Relaxed structures from a DFT study of these cases:
- Mo(CO)6 adsorbed on a full inhibitor layer of methanesulfonic acid (bound by MeSO3H + NH2* → CH3SO3* + NH3; 3.4 per nm²) on amorphous Si3N4 with 4.3 NH2 and 4.3 NH per nm²
- the reaction [CH3O3S]* + Mo(CO)6 → [CH3O3S]Mo(CO)5* + CO at a full inhibitor layer of methanesulfonic acid (bound by MeSO3H + NH2* → CH3SO3* + NH3; 3.4 per nm²) on amorphous Si3N4 with 4.3 NH2 and 4.3 NH per nm²
- the reaction Mo(CO)6 → MoC6O6(NH2)* (in which the surface's Si-N bond parts, with what it took from the surface in brackets) at a full inhibitor layer of methanesulfonic acid (bound by MeSO3H + NH2* → CH3SO3* + NH3; 3.4 per nm²) on amorphous Si3N4 with 4.3 NH2 and 4.3 NH per nm²
- Mo(CO)6 adsorbed on a full inhibitor layer of methanesulfonic acid (bound by MeSO3H + NH2* → CH3SO3* + NH3; 3.4 per nm²), less one molecule per cell, on amorphous Si3N4 with 4.3 NH2 and 4.3 NH per nm²
- the reaction Mo(CO)6 → Mo(CO)5* + CO at a full inhibitor layer of methanesulfonic acid (bound by MeSO3H + NH2* → CH3SO3* + NH3; 3.4 per nm²), less one molecule per cell, on amorphous Si3N4 with 4.3 NH2 and 4.3 NH per nm²
- the reaction [CH3O3S]* + Mo(CO)6 → [CH3O3S]Mo(CO)5* + CO at a full inhibitor layer of methanesulfonic acid (bound by MeSO3H + NH2* → CH3SO3* + NH3; 3.4 per nm²), less one molecule per cell, on amorphous Si3N4 with 4.3 NH2 and 4.3 NH per nm²
- the reaction Mo(CO)6 → MoC6O6(NH2)* (in which the surface's Si-N bond parts, with what it took from the surface in brackets) at a full inhibitor layer of methanesulfonic acid (bound by MeSO3H + NH2* → CH3SO3* + NH3; 3.4 per nm²), less one molecule per cell, on amorphous Si3N4 with 4.3 NH2 and 4.3 NH per nm²

They can include metastable forms and reference structures, such as a clean host or a free molecule. Learned potentials proposed many of the starting structures, and made any amorphous part.

A slab (C10H32MoN42O18S4Si31), relaxed in r2SCAN+rVV10 with the first 39 atoms held:
138
Lattice="10.7284 0 0 0.5929 10.8538 0 0 0 32.5" pbc="T T F"
H 2.188 4.547 6
H 5.754 2.33 6.18
H 10.494 4.261 6.169
H 3.997 7.335 6.398
H 6.981 8.052 6.418
H 3.483 2.948 6.589
H 6.258 10.457 6.727
H 5.228 4.859 6.786
Si 1.007 4.577 6.898
H 1.956 8.568 7.009
H 10.335 1.802 7.179
N 3.734 6.919 7.282
Si 5.192 1.868 7.478
N 3.711 2.662 7.536
N 8.811 6.255 7.483
H 2.967 10.382 7.474
N 5.474 0.144 7.553
H 8.732 0.884 7.606
H 11.187 8.916 7.608
N 0.959 6.191 7.706
Si 7.428 7.49 7.714
N 8.138 0.096 7.828
Si 4.791 5.75 7.882
Si 2.231 7.385 7.867
N 10.335 8.554 8.019
N 1.193 3.546 8.275
Si 10.277 6.88 8.401
N 3.258 10.443 8.433
Si 10.619 2.415 8.501
N 6.178 6.616 8.522
Si 6.697 0.455 8.707
N 6.376 2.136 8.839
Si 2.889 3.427 8.774
Si 9.291 9.658 8.783
Si 8.696 4.95 8.914
N 7.897 8.588 8.904
N 9.094 3.269 8.985
N 3.942 4.813 9.137
N 2.371 7.853 9.543
Si 2.25 0.799 9.613
N 0.538 1.133 9.596
Si 3.464 9.267 9.635
Si 7.483 3.035 9.845
N 9.804 5.976 9.789
N 7.271 4.746 9.888
N 3.105 2.253 9.972
N 4.971 8.682 10.004
Si 6.627 8.928 10.014
Si 6.387 6.188 10.207
N 7.138 10.533 10.315
N 9.726 10.469 10.32
Si 3.92 5.087 10.828
N 3.345 10.551 10.826
Si 10.549 0.252 10.994
Si 1.985 7.1 11.131
N 6.925 7.6 11.102
N 4.963 6.305 11.198
N 2.305 5.368 11.299
N 7.757 2.464 11.474
Si 10.049 5.764 11.451
Si 8.448 10.298 11.459
Si 3.714 2.47 11.575
N 4.703 3.81 11.608
Si 4.754 7.959 11.621
N 10.539 4.126 11.787
N 0.404 7.076 11.781
N 0.873 9.707 12.024
N 4.789 1.258 12.105
N 3.056 8.042 12.137
N 8.884 8.796 12.194
Si 4.387 10.741 12.241
N 10.5 1.421 12.279
Si 9.416 2.817 12.311
Si 1.448 4.238 12.309
Si 6.479 1.663 12.493
N 2.258 2.728 12.491
N 8.717 6.021 12.477
Si 7.888 7.472 12.481
Si 10.507 8.495 12.503
H 4.941 4.122 12.552
N 5.248 9.31 12.617
N 7.432 0.314 12.851
Si 2.26 9.389 12.98
Si 1.316 1.463 13.158
H 8.536 5.274 13.15
N 2.397 0.091 13.308
H 5.772 9.291 13.48
H 7.966 10.633 13.708
N 8.95 3.362 13.838
O 1.299 4.817 13.895
O 7.103 7.656 13.94
O 6.256 2.491 13.954
O 3.727 4.783 14.132
O 6.345 5.35 14.115
H 8.044 3.212 14.246
O 10.461 8.3 14.166
H 9.626 3.7 14.509
N 1.794 8.935 14.63
O 0.92 2.051 14.669
H 4.443 7.386 14.74
S 2.527 5.117 14.843
S 6.614 6.497 14.931
O 5.368 0.42 14.956
C 0.627 8.522 15.128
O 10.072 0.316 15.322
S 5.755 1.768 15.289
O 2.372 6.46 15.297
H 2.512 9.044 15.334
C 5.173 7.284 15.538
H 8.002 1.209 15.737
H 2.402 0.406 15.891
S 0.219 1.306 15.879
O 4.79 2.616 15.908
H 5.491 8.245 15.944
H 2.632 3.075 15.971
O 7.537 6.366 16.008
O 10.06 5.172 16.093
C 2.328 4.077 16.236
O 7.952 9.391 16.211
C 7.217 1.756 16.257
H 4.769 6.658 16.33
H 7.515 2.785 16.453
C 10.291 6.232 16.465
H 1.302 4.128 16.585
C 8.894 8.842 16.578
C 1.646 0.585 16.654
O 10.398 2.314 16.726
H 3.016 4.485 16.976
H 1.928 10.51 17.127
H 6.96 1.253 17.188
Mo 10.658 8.078 17.235
H 2.004 1.29 17.401
C 1.831 7.632 17.809
O 2.922 7.456 18.131
C 10.769 9.823 18.271
C 9.861 7.351 18.937
O 10.725 10.755 18.945
O 9.39 6.889 19.876

A slab (C4H32N42O12S4Si31), relaxed in r2SCAN+rVV10 with the first 39 atoms held:
125
Lattice="10.7284 0 0 0.5929 10.8538 0 0 0 25" pbc="T T F"
H 2.188 4.547 6
H 5.754 2.33 6.18
H 10.494 4.261 6.169
H 3.997 7.335 6.398
H 6.981 8.052 6.418
H 3.483 2.948 6.589
H 6.258 10.457 6.727
H 5.228 4.859 6.786
Si 1.007 4.577 6.898
H 1.956 8.568 7.009
H 10.335 1.802 7.179
N 3.734 6.919 7.282
Si 5.192 1.868 7.478
N 3.711 2.662 7.536
N 8.811 6.255 7.483
H 2.967 10.382 7.474
N 5.474 0.144 7.553
H 8.732 0.884 7.606
H 11.187 8.916 7.608
N 0.959 6.191 7.706
Si 7.428 7.49 7.714
N 8.138 0.096 7.828
Si 4.791 5.75 7.882
Si 2.231 7.385 7.867
N 10.335 8.554 8.019
N 1.193 3.546 8.275
Si 10.277 6.88 8.401
N 3.258 10.443 8.433
Si 10.619 2.415 8.501
N 6.178 6.616 8.522
Si 6.697 0.455 8.707
N 6.376 2.136 8.839
Si 2.889 3.427 8.774
Si 9.291 9.658 8.783
Si 8.696 4.95 8.914
N 7.897 8.588 8.904
N 9.094 3.269 8.985
N 3.942 4.813 9.137
N 2.371 7.853 9.543
Si 2.259 0.797 9.614
N 0.538 1.146 9.567
Si 3.477 9.263 9.641
Si 7.491 3.035 9.834
N 9.804 5.952 9.784
N 7.271 4.742 9.886
N 3.085 2.263 9.992
N 4.976 8.649 10.045
Si 6.635 8.916 10.034
Si 6.419 6.2 10.214
N 7.104 10.528 10.341
N 9.641 10.526 10.314
Si 3.941 5.086 10.831
N 3.404 10.564 10.811
Si 10.519 0.276 10.904
Si 1.967 7.071 11.103
N 7.049 7.584 11.076
N 5.009 6.294 11.234
N 2.317 5.343 11.292
Si 10.041 5.749 11.45
N 7.755 2.467 11.463
Si 8.426 10.318 11.507
Si 3.668 2.449 11.61
N 4.67 3.788 11.636
Si 4.683 7.941 11.65
N 0.95 9.692 11.614
N 11.108 7.06 11.726
N 10.544 4.117 11.828
N 3.018 8.002 12.142
N 4.743 1.241 12.17
N 10.477 1.37 12.279
Si 9.418 2.791 12.317
Si 1.459 4.238 12.336
Si 4.353 10.699 12.265
Si 10.636 8.565 12.42
N 8.95 8.85 12.371
Si 6.438 1.715 12.463
N 8.73 6.014 12.508
Si 7.935 7.484 12.493
N 2.226 2.702 12.553
H 4.879 4.104 12.582
N 5.252 9.272 12.641
N 7.381 0.373 12.881
Si 2.113 9.36 12.857
Si 1.283 1.405 13.203
H 8.613 5.33 13.256
N 2.908 10.839 13.318
H 5.369 9.104 13.635
H 7.831 10.699 13.73
O 6.233 2.683 13.847
N 8.97 3.316 13.863
O 1.385 4.931 13.891
O 6.976 7.526 13.879
N 0.836 8.775 13.873
O 3.825 5.121 14.173
H 8.137 3.008 14.33
H 9.673 3.612 14.525
H 1.029 8.022 14.526
O 0.837 1.951 14.703
S 2.571 5.397 14.827
H 9.049 0.809 15.036
O 4.219 2.002 15.11
S 5.635 2.147 15.225
O 2.299 6.743 15.233
H 10.833 10.344 15.314
O 8.109 5.969 15.418
S 7.24 7.11 15.384
H 9.035 8.631 15.403
O 6.41 0.997 15.618
C 9.753 0.369 15.74
H 5.557 4.404 15.843
H 7.486 9.399 15.911
H 2.643 3.343 15.966
O 5.958 7.039 16.009
C 8.12 8.516 15.985
S 0.245 1.57 16.121
C 2.384 4.365 16.23
C 6.026 3.512 16.257
H 7.106 3.633 16.316
O 10.325 2.764 16.585
H 1.358 4.44 16.582
H 9.256 0.14 16.682
O 1.288 0.99 16.902
H 3.074 4.764 16.973
H 8.36 8.31 17.026
H 5.614 3.269 17.236

A slab (C10H32MoN42O18S4Si31), relaxed in r2SCAN+rVV10 with the first 39 atoms held:
138
Lattice="10.7284 0 0 0.5929 10.8538 0 0 0 32.5" pbc="T T F"
H 2.188 4.547 6
H 5.754 2.33 6.18
H 10.494 4.261 6.169
H 3.997 7.335 6.398
H 6.981 8.052 6.418
H 3.483 2.948 6.589
H 6.258 10.457 6.727
H 5.228 4.859 6.786
Si 1.007 4.577 6.898
H 1.956 8.568 7.009
H 10.335 1.802 7.179
N 3.734 6.919 7.282
Si 5.192 1.868 7.478
N 3.711 2.662 7.536
N 8.811 6.255 7.483
H 2.967 10.382 7.474
N 5.474 0.144 7.553
H 8.732 0.884 7.606
H 11.187 8.916 7.608
N 0.959 6.191 7.706
Si 7.428 7.49 7.714
N 8.138 0.096 7.828
Si 4.791 5.75 7.882
Si 2.231 7.385 7.867
N 10.335 8.554 8.019
N 1.193 3.546 8.275
Si 10.277 6.88 8.401
N 3.258 10.443 8.433
Si 10.619 2.415 8.501
N 6.178 6.616 8.522
Si 6.697 0.455 8.707
N 6.376 2.136 8.839
Si 2.889 3.427 8.774
Si 9.291 9.658 8.783
Si 8.696 4.95 8.914
N 7.897 8.588 8.904
N 9.094 3.269 8.985
N 3.942 4.813 9.137
N 2.371 7.853 9.543
Si 2.259 0.797 9.614
N 0.537 1.146 9.569
Si 3.478 9.262 9.638
Si 7.49 3.035 9.836
N 9.808 5.951 9.783
N 7.271 4.742 9.885
N 3.084 2.263 9.992
N 4.976 8.645 10.03
Si 6.634 8.917 10.034
Si 6.422 6.201 10.213
N 7.103 10.529 10.341
N 9.639 10.525 10.317
Si 3.944 5.087 10.83
N 3.406 10.564 10.81
Si 10.517 0.274 10.904
Si 1.967 7.074 11.105
N 7.049 7.586 11.077
N 5.011 6.295 11.232
N 2.32 5.347 11.293
Si 10.041 5.753 11.45
N 7.755 2.467 11.466
Si 8.422 10.317 11.51
Si 3.672 2.451 11.609
N 4.675 3.788 11.631
Si 4.688 7.944 11.64
N 0.948 9.693 11.618
N 11.109 7.063 11.733
N 10.549 4.124 11.841
N 3.022 8.005 12.14
N 4.743 1.244 12.175
N 10.478 1.374 12.282
Si 9.418 2.798 12.316
Si 1.466 4.248 12.343
Si 4.362 10.696 12.26
Si 10.632 8.568 12.427
N 8.947 8.849 12.377
Si 6.437 1.716 12.475
N 8.721 6.011 12.494
Si 7.928 7.484 12.501
N 2.23 2.707 12.556
H 4.888 4.103 12.576
N 5.269 9.273 12.615
N 7.382 0.372 12.888
Si 2.117 9.358 12.854
Si 1.288 1.405 13.182
H 8.614 5.34 13.253
N 2.909 10.843 13.313
H 5.389 9.111 13.609
H 7.812 10.687 13.727
O 6.226 2.675 13.863
N 8.971 3.31 13.862
O 1.417 4.943 13.9
O 6.978 7.509 13.892
N 0.839 8.787 13.878
O 3.865 5.058 14.151
H 8.134 3.025 14.334
H 9.648 3.697 14.503
H 1.017 8.037 14.539
O 0.862 1.947 14.712
S 2.632 5.409 14.805
H 9.032 0.801 15.028
O 4.25 1.974 15.187
O 2.418 6.78 15.158
S 5.671 2.133 15.262
H 10.855 10.371 15.3
O 8.236 5.98 15.365
S 7.26 7.033 15.384
H 8.913 8.686 15.527
O 4.772 9.431 15.514
O 6.463 0.987 15.629
C 9.752 0.384 15.731
H 5.589 4.388 15.883
H 2.65 3.4 16.016
O 5.987 6.792 15.981
H 7.284 9.307 16.001
S 0.196 1.632 16.081
C 7.991 8.481 16.071
C 2.422 4.437 16.25
C 6.078 3.5 16.281
H 7.158 3.633 16.301
C 3.994 9.718 16.312
O 10.276 2.826 16.522
H 1.403 4.563 16.609
H 9.266 0.143 16.676
O 1.23 1.121 16.949
H 3.133 4.839 16.973
H 8.217 8.251 17.111
O 0.528 8.13 17.179
H 5.706 3.25 17.275
C 1.365 8.88 17.413
Mo 2.862 10.17 17.923
C 3.786 0.593 18.432
O 4.665 1.282 18.689
C 3.777 8.682 18.793
O 4.314 7.787 19.284
C 1.923 10.546 19.717
O 1.465 10.697 20.753
O 1.864 6.641 24.227
C 2.048 5.574 24.535

A slab (C9H32MoN42O17S4Si31), relaxed in r2SCAN+rVV10 with the first 39 atoms held:
136
Lattice="10.7284 0 0 0.5929 10.8538 0 0 0 32.5" pbc="T T F"
H 2.188 4.547 6
H 5.754 2.33 6.18
H 10.494 4.261 6.169
H 3.997 7.335 6.398
H 6.981 8.052 6.418
H 3.483 2.948 6.589
H 6.258 10.457 6.727
H 5.228 4.859 6.786
Si 1.007 4.577 6.898
H 1.956 8.568 7.009
H 10.335 1.802 7.179
N 3.734 6.919 7.282
Si 5.192 1.868 7.478
N 3.711 2.662 7.536
N 8.811 6.255 7.483
H 2.967 10.382 7.474
N 5.474 0.144 7.553
H 8.732 0.884 7.606
H 11.187 8.916 7.608
N 0.959 6.191 7.706
Si 7.428 7.49 7.714
N 8.138 0.096 7.828
Si 4.791 5.75 7.882
Si 2.231 7.385 7.867
N 10.335 8.554 8.019
N 1.193 3.546 8.275
Si 10.277 6.88 8.401
N 3.258 10.443 8.433
Si 10.619 2.415 8.501
N 6.178 6.616 8.522
Si 6.697 0.455 8.707
N 6.376 2.136 8.839
Si 2.889 3.427 8.774
Si 9.291 9.658 8.783
Si 8.696 4.95 8.914
N 7.897 8.588 8.904
N 9.094 3.269 8.985
N 3.942 4.813 9.137
N 2.371 7.853 9.543
Si 2.258 0.796 9.614
N 0.537 1.146 9.569
Si 3.478 9.262 9.638
Si 7.489 3.035 9.837
N 9.808 5.95 9.783
N 7.271 4.742 9.884
N 3.084 2.263 9.992
N 4.976 8.645 10.031
Si 6.634 8.917 10.034
Si 6.421 6.201 10.213
N 7.103 10.528 10.34
N 9.639 10.524 10.317
Si 3.945 5.087 10.83
N 3.405 10.563 10.81
Si 10.516 0.276 10.905
Si 1.968 7.074 11.105
N 7.051 7.586 11.075
N 5.011 6.295 11.232
N 2.321 5.347 11.293
Si 10.044 5.751 11.449
N 7.753 2.471 11.469
Si 8.422 10.315 11.509
Si 3.672 2.451 11.608
N 4.676 3.787 11.631
Si 4.687 7.944 11.641
N 0.947 9.694 11.619
N 11.11 7.063 11.733
N 10.552 4.123 11.842
N 3.022 8.006 12.14
N 4.743 1.244 12.175
N 10.478 1.376 12.282
Si 9.416 2.799 12.319
Si 1.468 4.248 12.344
Si 4.361 10.696 12.259
Si 10.632 8.568 12.427
N 8.947 8.847 12.378
Si 6.437 1.713 12.476
N 8.721 6.009 12.49
Si 7.928 7.482 12.5
N 2.231 2.707 12.555
H 4.884 4.104 12.578
N 5.27 9.274 12.615
N 7.38 0.369 12.885
Si 2.116 9.359 12.855
Si 1.288 1.406 13.182
H 8.632 5.354 13.265
N 2.908 10.844 13.313
H 5.39 9.111 13.608
H 7.818 10.689 13.729
O 6.22 2.663 13.872
N 8.965 3.287 13.87
O 1.421 4.944 13.901
O 6.976 7.501 13.89
N 0.839 8.787 13.879
O 3.87 5.049 14.153
H 8.062 3.131 14.277
H 9.621 3.683 14.526
H 1.017 8.037 14.539
O 0.857 1.954 14.708
S 2.638 5.41 14.804
H 9.02 0.843 15.02
O 2.43 6.784 15.148
O 4.227 1.984 15.181
S 5.651 2.104 15.26
O 8.229 5.954 15.349
H 10.82 10.385 15.275
S 7.249 7.004 15.376
O 4.731 9.364 15.51
O 6.411 0.93 15.604
H 8.893 8.662 15.555
C 9.732 0.401 15.717
H 5.633 4.349 15.929
H 2.639 3.408 16.027
O 5.975 6.746 15.963
H 7.257 9.267 16.023
S 0.197 1.626 16.078
C 7.968 8.445 16.089
C 6.093 3.438 16.309
H 7.178 3.535 16.338
C 2.423 4.449 16.255
C 3.956 9.659 16.307
O 10.297 2.823 16.541
H 1.406 4.586 16.615
H 9.243 0.157 16.66
O 1.231 1.087 16.93
H 3.14 4.848 16.973
H 8.188 8.203 17.128
O 0.478 8.102 17.152
H 5.709 3.178 17.295
C 1.317 8.85 17.392
Mo 2.822 10.122 17.915
C 3.765 0.518 18.436
O 4.657 1.189 18.699
C 3.707 8.617 18.786
O 4.225 7.71 19.277
C 1.875 10.51 19.702
O 1.409 10.664 20.734

A slab (C9H31MoN43O15S3Si31), relaxed in r2SCAN+rVV10 with the first 39 atoms held:
133
Lattice="10.7284 0 0 0.5929 10.8538 0 0 0 30" pbc="T T F"
H 2.188 4.547 6
H 5.754 2.33 6.18
H 10.494 4.261 6.169
H 3.997 7.335 6.398
H 6.981 8.052 6.417
H 3.483 2.948 6.589
H 6.258 10.457 6.727
H 5.228 4.859 6.786
Si 1.007 4.577 6.898
H 1.956 8.568 7.009
H 10.335 1.802 7.178
N 3.734 6.919 7.282
Si 5.192 1.868 7.478
N 3.711 2.662 7.536
N 8.811 6.255 7.483
H 2.967 10.382 7.474
N 5.474 0.144 7.553
H 8.732 0.884 7.606
H 11.187 8.916 7.608
N 0.959 6.191 7.706
Si 7.428 7.49 7.714
N 8.138 0.096 7.828
Si 4.791 5.75 7.882
Si 2.231 7.385 7.867
N 10.335 8.554 8.019
N 1.193 3.546 8.275
Si 10.277 6.88 8.401
N 3.258 10.443 8.433
Si 10.619 2.415 8.501
N 6.178 6.616 8.522
Si 6.697 0.455 8.707
N 6.376 2.136 8.839
Si 2.889 3.427 8.774
Si 9.291 9.658 8.783
Si 8.696 4.95 8.914
N 7.897 8.588 8.904
N 9.094 3.269 8.985
N 3.942 4.813 9.137
N 2.371 7.853 9.543
Si 2.264 0.796 9.616
N 0.542 1.139 9.555
Si 3.485 9.262 9.637
Si 7.497 3.029 9.846
N 9.802 5.957 9.788
N 7.275 4.742 9.892
N 3.073 2.267 10.005
N 4.98 8.637 10.025
Si 6.638 8.921 10.037
Si 6.419 6.197 10.21
N 7.101 10.532 10.345
N 9.641 10.523 10.309
Si 3.931 5.09 10.827
N 3.428 10.566 10.811
Si 10.521 0.266 10.883
Si 1.962 7.069 11.099
N 7.046 7.584 11.08
N 5.012 6.287 11.232
N 2.302 5.338 11.287
N 7.793 2.472 11.465
Si 10.036 5.755 11.453
Si 8.422 10.343 11.511
Si 3.676 2.444 11.621
N 4.653 3.789 11.603
Si 4.694 7.934 11.634
N 0.964 9.689 11.602
N 11.106 7.061 11.736
N 10.528 4.119 11.827
N 3.028 7.992 12.13
N 4.746 1.262 12.242
N 10.492 1.362 12.254
Si 9.423 2.77 12.295
Si 1.446 4.231 12.325
Si 4.388 10.7 12.266
Si 10.647 8.578 12.423
N 8.967 8.86 12.357
H 5.021 4.07 12.508
N 8.744 6.035 12.543
Si 7.943 7.51 12.491
Si 6.461 1.781 12.583
N 2.227 2.702 12.593
N 5.267 9.261 12.61
Si 2.138 9.352 12.829
N 7.392 0.386 12.886
Si 1.274 1.371 13.178
H 8.474 5.279 13.17
N 2.93 10.827 13.313
H 5.529 9.127 13.578
H 8.072 10.786 13.783
N 6.212 2.806 13.914
N 9.026 3.254 13.891
O 1.334 4.916 13.892
O 7.04 7.613 13.911
N 0.877 8.775 13.865
O 3.745 5.376 14.107
H 6.815 3.567 14.19
H 5.299 2.865 14.334
H 9.777 3.709 14.395
H 8.581 2.587 14.509
H 1.052 8.015 14.515
O 0.862 1.786 14.753
S 2.51 5.371 14.841
H 9.586 6.722 14.999
O 7.083 5.563 15.248
O 5.827 10.688 15.214
S 7.267 6.981 15.344
O 9.534 0.577 15.421
H 2.867 3.167 15.547
O 2.071 6.574 15.49
H 9.164 8.385 15.538
C 8.971 7.32 15.671
H 1.782 10.013 15.787
S 10.735 1.175 15.932
C 2.576 4.091 16.042
O 6.458 7.746 16.241
C 5.577 0.079 16.278
H 1.605 3.975 16.519
C 1.664 10.774 16.555
H 9.15 7.028 16.704
H 2.02 0.379 16.824
H 3.33 4.404 16.763
O 10.623 2.228 16.897
O 7.658 3.13 17.088
H 1.17 10.362 17.434
C 7.121 2.209 17.485
O 9.388 9.654 17.989
C 8.436 10.283 18.03
Mo 6.122 0.541 18.187
C 4.399 1.62 18.397
O 3.424 2.208 18.516
C 5.728 9.709 18.828
O 5.167 8.777 19.169
C 6.637 1.018 20.124
O 6.912 1.278 21.2

A slab (C9H31MoN43O15S3Si31), relaxed in r2SCAN+rVV10 with the first 39 atoms held:
133
Lattice="10.7284 0 0 0.5929 10.8538 0 0 0 30" pbc="T T F"
H 2.188 4.547 6
H 5.754 2.33 6.18
H 10.494 4.261 6.169
H 3.997 7.335 6.398
H 6.981 8.052 6.417
H 3.483 2.948 6.589
H 6.258 10.457 6.727
H 5.228 4.859 6.786
Si 1.007 4.577 6.898
H 1.956 8.568 7.009
H 10.335 1.802 7.178
N 3.734 6.919 7.282
Si 5.192 1.868 7.478
N 3.711 2.662 7.536
N 8.811 6.255 7.483
H 2.967 10.382 7.474
N 5.474 0.144 7.553
H 8.732 0.884 7.606
H 11.187 8.916 7.608
N 0.959 6.191 7.706
Si 7.428 7.49 7.714
N 8.138 0.096 7.828
Si 4.791 5.75 7.882
Si 2.231 7.385 7.867
N 10.335 8.554 8.019
N 1.193 3.546 8.275
Si 10.277 6.88 8.401
N 3.258 10.443 8.433
Si 10.619 2.415 8.501
N 6.178 6.616 8.522
Si 6.697 0.455 8.707
N 6.376 2.136 8.839
Si 2.889 3.427 8.774
Si 9.291 9.658 8.783
Si 8.696 4.95 8.914
N 7.897 8.588 8.904
N 9.094 3.269 8.985
N 3.942 4.813 9.137
N 2.371 7.853 9.543
Si 2.26 0.795 9.615
N 0.537 1.134 9.554
Si 3.488 9.261 9.638
Si 7.498 3.028 9.842
N 9.804 5.955 9.784
N 7.275 4.741 9.892
N 3.068 2.266 10.004
N 4.982 8.638 10.035
Si 6.641 8.92 10.04
Si 6.42 6.197 10.211
N 7.1 10.533 10.345
N 9.637 10.513 10.319
Si 3.932 5.094 10.826
N 3.424 10.566 10.81
Si 10.518 0.263 10.886
Si 1.965 7.074 11.1
N 7.052 7.582 11.083
N 5.014 6.289 11.236
N 2.306 5.343 11.293
Si 10.045 5.754 11.446
N 7.8 2.462 11.456
Si 8.415 10.348 11.524
Si 3.673 2.447 11.619
N 4.654 3.788 11.59
Si 4.701 7.938 11.648
N 0.959 9.689 11.611
N 11.106 7.067 11.727
N 10.534 4.119 11.821
N 3.032 7.994 12.136
N 4.74 1.267 12.245
N 10.496 1.365 12.251
Si 9.428 2.77 12.28
Si 1.449 4.233 12.326
Si 4.381 10.705 12.264
Si 10.641 8.575 12.428
N 8.955 8.862 12.389
H 5.032 4.063 12.491
N 8.755 6.032 12.532
Si 7.941 7.5 12.5
Si 6.456 1.781 12.571
N 2.228 2.705 12.592
N 5.271 9.275 12.618
Si 2.135 9.35 12.835
N 7.384 0.394 12.9
Si 1.277 1.375 13.176
H 8.52 5.289 13.184
N 2.924 10.828 13.312
H 5.557 9.198 13.588
H 7.924 10.737 13.773
N 6.216 2.846 13.874
N 9.021 3.25 13.882
O 1.333 4.919 13.891
O 7.013 7.426 13.904
N 0.877 8.759 13.869
H 6.875 3.565 14.126
O 3.761 5.235 14.162
H 5.311 2.952 14.3
H 9.786 3.678 14.389
H 8.609 2.539 14.475
H 1.065 7.985 14.498
O 0.862 1.793 14.752
S 2.507 5.342 14.857
H 9.453 8.51 15.168
O 9.53 0.536 15.292
O 6.858 9.415 15.299
O 2.133 6.596 15.444
S 7.154 8.005 15.365
H 9.146 6.765 15.542
H 2.731 3.158 15.676
C 8.863 7.797 15.746
H 1.768 10.024 15.82
O 4.42 1.071 15.912
S 10.679 1.161 15.878
C 2.445 4.113 16.11
O 6.366 7.171 16.212
H 1.439 4.057 16.521
O 7.883 4.103 16.581
C 1.596 10.79 16.572
C 5.131 1.37 16.757
O 10.475 2.214 16.832
H 8.96 8.012 16.808
H 1.932 0.41 16.883
H 3.156 4.435 16.87
C 7.344 3.292 17.175
H 1.062 10.379 17.428
O 8.96 10.368 17.864
C 7.641 0.39 17.963
Mo 6.322 1.926 18.336
C 5.021 3.416 18.855
O 4.299 4.244 19.172
C 5.254 0.653 19.534
C 7.517 2.453 19.922
O 5.239 10.807 20.201
O 8.185 2.745 20.799
